Relaxed structures: P63/mmc Cr2AlC(0001) on P6/mmm LaCu2(0001)

7 cells of Cr2AlC(0001) on 3 of LaCu2(0001), with [1-540] along [1-100]; the film is strained by −0.7% and −0.7% in the plane and +0.3% along its normal. The learned potential PET-MAD placed the film on the substrate, for up to three pairs of terminations. DFT then relaxed up to 6 Å on each side of the interface, with the rest of the substrate held and the rest of the film rigid, and the same atoms of each slab alone.

The strained slab of P63/mmc Cr2AlC(0001) alone (14 Al, 14 C and 28 Cr atoms), relaxed in r2SCAN+rVV10:
56
Lattice="0 7.4189 0 -6.425 -3.7095 0 0 0 24" pbc="T T F"
Cr -6.145 -2.11 6.709
Cr -1.555 -0.521 6.709
Cr -4.309 0.009 6.709
Cr -2.473 2.13 6.709
Cr -5.227 2.659 6.709
Cr -0.638 4.249 6.709
Cr -3.391 4.779 6.709
C -3.085 -1.051 7.723
C -5.838 -0.521 7.723
C -1.249 1.069 7.723
C -4.002 1.599 7.723
C -2.167 3.719 7.724
C -4.92 4.248 7.723
C -0.331 5.838 7.724
Cr -4.614 -1.582 8.819
Cr -0.025 0.008 8.82
Cr -2.778 0.538 8.819
Cr -5.532 1.068 8.819
Cr -0.942 2.658 8.82
Cr -3.696 3.188 8.82
Cr -1.86 5.308 8.82
Al -6.144 -2.112 10.911
Al -1.554 -0.522 10.911
Al -4.308 0.008 10.911
Al -2.472 2.128 10.911
Al -5.226 2.658 10.911
Al -0.636 4.248 10.911
Al -3.39 4.777 10.911
Cr -4.615 -1.585 12.999
Cr -0.025 0.005 12.999
Cr -2.779 0.535 12.999
Cr -5.532 1.065 12.999
Cr -0.943 2.655 12.999
Cr -3.697 3.185 12.999
Cr -1.861 5.304 12.999
C -3.086 -1.054 14.088
C -5.839 -0.524 14.088
C -1.25 1.066 14.088
C -4.003 1.596 14.088
C -2.168 3.715 14.088
C -4.921 4.245 14.088
C -0.332 5.835 14.088
Cr -6.145 -2.115 15.153
Cr -1.556 -0.525 15.153
Cr -4.31 0.005 15.153
Cr -2.474 2.125 15.153
Cr -5.228 2.655 15.153
Cr -0.638 4.244 15.153
Cr -3.392 4.774 15.153
Al -4.619 -1.58 17.335
Al -0.03 0.01 17.335
Al -2.784 0.54 17.335
Al -5.537 1.07 17.335
Al -0.948 2.659 17.335
Al -3.701 3.189 17.335
Al -1.866 5.309 17.335

The interface (14 Al, 14 C, 28 Cr, 18 Cu and 9 La atoms), relaxed in r2SCAN+rVV10:
83
Lattice="0 7.4189 0 -6.425 -3.7095 0 0 0 35.84" pbc="T T F"
La -4.281 -0.006 7.038
La -6.423 3.703 7.038
La -2.14 3.703 7.038
Cu -6.423 -1.24 8.673
Cu -6.421 1.233 8.671
Cu -2.138 1.233 8.671
Cu -4.281 2.469 8.673
Cu -4.279 4.942 8.671
Cu -2.139 6.179 8.673
La -4.29 -0.006 10.63
La -2.148 3.703 10.63
La -0.007 7.413 10.63
Cu -2.147 -1.22 12.508
Cu -2.14 1.233 12.509
Cu -4.317 2.469 12.509
Cu 0 2.452 12.505
Cu -4.301 4.931 12.507
Cu -0.019 4.954 12.505
La -4.303 0.003 14.347
La -2.155 3.707 14.266
La -0.02 0.001 14.599
Cu -4.595 -2.117 16.373
Cu -2.323 0.817 16.37
Cu -6 1.311 16.373
Cu -0.472 2.645 16.394
Cu -3.935 2.784 16.391
Cu -2.086 5.71 16.392
Al -4.308 0.002 18.096
Al -2.437 2.155 18.341
Al -0.683 4.258 18.341
Al -3.38 4.726 18.342
Al -6.129 -2.176 18.365
Al -1.513 -0.485 18.364
Al -5.284 2.668 18.363
Cr -4.609 -1.583 20.357
Cr -0.026 0.002 20.389
Cr -2.787 0.536 20.357
Cr -5.533 1.054 20.357
Cr -0.941 2.653 20.376
Cr -3.697 3.179 20.375
Cr -1.864 5.303 20.376
C -3.086 -1.053 21.439
C -5.834 -0.528 21.44
C -1.256 1.062 21.447
C -4.006 1.589 21.439
C -4.917 4.248 21.447
C -0.327 5.825 21.447
C -2.167 3.712 21.451
Cr -6.142 -2.115 22.519
Cr -1.557 -0.527 22.519
Cr -4.308 0.003 22.514
Cr -2.474 2.121 22.519
Cr -5.224 2.65 22.519
Cr -0.635 4.241 22.519
Cr -3.39 4.774 22.519
Al -4.616 -1.587 24.601
Al -0.027 0.002 24.601
Al -2.78 0.532 24.601
Al -5.534 1.062 24.601
Al -0.945 2.652 24.601
Al -3.698 3.182 24.601
Al -1.863 5.301 24.601
Cr -6.142 -2.117 26.704
Cr -1.553 -0.527 26.704
Cr -4.307 0.003 26.704
Cr -2.471 2.123 26.704
Cr -5.225 2.653 26.704
Cr -0.635 4.243 26.704
Cr -3.389 4.772 26.704
C -3.085 -1.057 27.807
C -5.838 -0.527 27.807
C -1.249 1.063 27.807
C -4.003 1.593 27.807
C -2.167 3.713 27.807
C -4.92 4.243 27.807
C -0.331 5.832 27.807
Cr -4.614 -1.587 28.832
Cr -0.024 0.003 28.832
Cr -2.778 0.532 28.832
Cr -5.531 1.062 28.832
Cr -0.942 2.652 28.832
Cr -3.696 3.182 28.832
Cr -1.86 5.302 28.832

The strained slab of P63/mmc Cr2AlC(0001) alone (14 Al, 14 C and 28 Cr atoms), relaxed in r2SCAN+rVV10:
56
Lattice="0 7.4189 0 -6.425 -3.7095 0 0 0 24" pbc="T T F"
Al -6.147 -2.118 6.786
Al -1.558 -0.528 6.786
Al -4.311 0.002 6.786
Al -2.476 2.122 6.786
Al -5.229 2.652 6.786
Al -0.64 4.241 6.786
Al -3.393 4.771 6.786
Cr -4.617 -1.591 8.868
Cr -0.028 -0.001 8.868
Cr -2.781 0.529 8.868
Cr -5.535 1.059 8.868
Cr -0.945 2.649 8.868
Cr -3.699 3.179 8.868
Cr -1.863 5.298 8.868
C -3.087 -1.06 9.947
C -5.84 -0.53 9.947
C -1.251 1.06 9.947
C -4.005 1.59 9.947
C -2.169 3.709 9.947
C -4.922 4.239 9.947
C -0.333 5.829 9.947
Cr -6.145 -2.119 11.021
Cr -1.556 -0.529 11.021
Cr -4.31 0.001 11.021
Cr -2.474 2.121 11.021
Cr -5.228 2.651 11.021
Cr -0.638 4.24 11.021
Cr -3.392 4.77 11.021
Al -4.619 -1.591 13.106
Al -0.029 -0.001 13.106
Al -2.783 0.529 13.106
Al -5.536 1.059 13.106
Al -0.947 2.649 13.106
Al -3.701 3.179 13.106
Al -1.865 5.298 13.106
Cr -6.145 -2.12 15.21
Cr -1.556 -0.53 15.21
Cr -4.309 0 15.21
Cr -2.473 2.12 15.21
Cr -5.227 2.649 15.21
Cr -0.638 4.239 15.21
Cr -3.391 4.769 15.21
C -3.087 -1.06 16.312
C -5.841 -0.53 16.312
C -1.251 1.06 16.312
C -4.005 1.59 16.312
C -2.169 3.71 16.312
C -4.923 4.239 16.312
C -0.334 5.829 16.312
Cr -4.616 -1.59 17.337
Cr -0.027 -0.001 17.337
Cr -2.78 0.529 17.337
Cr -5.534 1.059 17.337
Cr -0.945 2.649 17.337
Cr -3.698 3.179 17.337
Cr -1.863 5.299 17.337

The interface (14 Al, 14 C, 28 Cr, 18 Cu and 9 La atoms), relaxed in r2SCAN+rVV10:
83
Lattice="0 7.4189 0 -6.425 -3.7095 0 0 0 35.84" pbc="T T F"
Cu -4.278 -2.464 6.612
Cu -6.42 -1.229 6.609
Cu -2.137 -1.229 6.609
Cu -6.42 1.245 6.612
Cu -2.136 1.245 6.612
Cu -4.278 2.481 6.609
La -6.419 -3.705 8.368
La -4.277 0.005 8.368
La -2.136 3.714 8.368
Cu -4.282 -2.47 10.291
Cu -2.143 -1.233 10.293
Cu -6.424 1.24 10.291
Cu -2.141 1.24 10.291
Cu -4.284 2.476 10.293
Cu -0.001 2.476 10.293
La -4.291 0.004 12.197
La -0.005 0.004 12.198
La -2.149 3.714 12.198
Cu -4.279 -2.453 14.067
Cu -2.137 -1.234 14.069
Cu -2.169 1.247 14.069
Cu -4.298 2.496 14.064
Cu -0.025 2.468 14.069
Cu -0.004 4.933 14.062
La -4.298 0.012 16.01
La -0.014 0.007 15.971
La -2.157 3.72 16.09
Cr -3.05 -1.079 18.529
Cr -5.893 -0.523 18.528
Cr -1.259 1.124 18.55
Cr -3.993 1.662 18.528
Cr -2.17 3.731 18.61
Cr -4.883 4.242 18.552
Cr -0.369 5.821 18.552
C -4.621 -1.557 19.545
C -2.792 0.541 19.545
C -5.523 1.076 19.547
C -0.029 0.021 19.563
C -3.705 3.201 19.65
C -0.945 2.664 19.65
C -1.86 5.324 19.652
Cr -4.312 0.019 20.639
Cr -6.132 -2.105 20.677
Cr -1.562 -0.493 20.678
Cr -2.484 2.115 20.701
Cr -5.242 2.659 20.678
Cr -0.615 4.266 20.702
Cr -3.413 4.808 20.702
Al -3.09 -1.026 22.77
Al -5.829 -0.514 22.771
Al -1.247 1.082 22.774
Al -4.016 1.602 22.77
Al -2.17 3.731 22.77
Al -4.926 4.255 22.775
Al -0.338 5.855 22.774
Cr -6.149 -2.101 24.853
Cr -1.56 -0.511 24.853
Cr -4.313 0.019 24.853
Cr -2.477 2.139 24.853
Cr -5.231 2.669 24.853
Cr -0.642 4.258 24.853
Cr -3.395 4.788 24.853
C -4.62 -1.57 25.942
C -0.031 0.02 25.942
C -2.784 0.55 25.942
C -5.538 1.08 25.942
C -0.949 2.669 25.942
C -3.702 3.199 25.942
C -1.866 5.319 25.942
Cr -3.09 -1.041 27.008
Cr -5.844 -0.511 27.008
Cr -1.255 1.079 27.008
Cr -4.008 1.609 27.008
Cr -2.172 3.728 27.008
Cr -4.926 4.258 27.008
Cr -0.337 5.848 27.008
Al -6.154 -2.096 29.189
Al -1.564 -0.506 29.189
Al -4.318 0.024 29.189
Al -2.482 2.143 29.189
Al -5.236 2.673 29.189
Al -0.646 4.263 29.189
Al -3.4 4.793 29.189
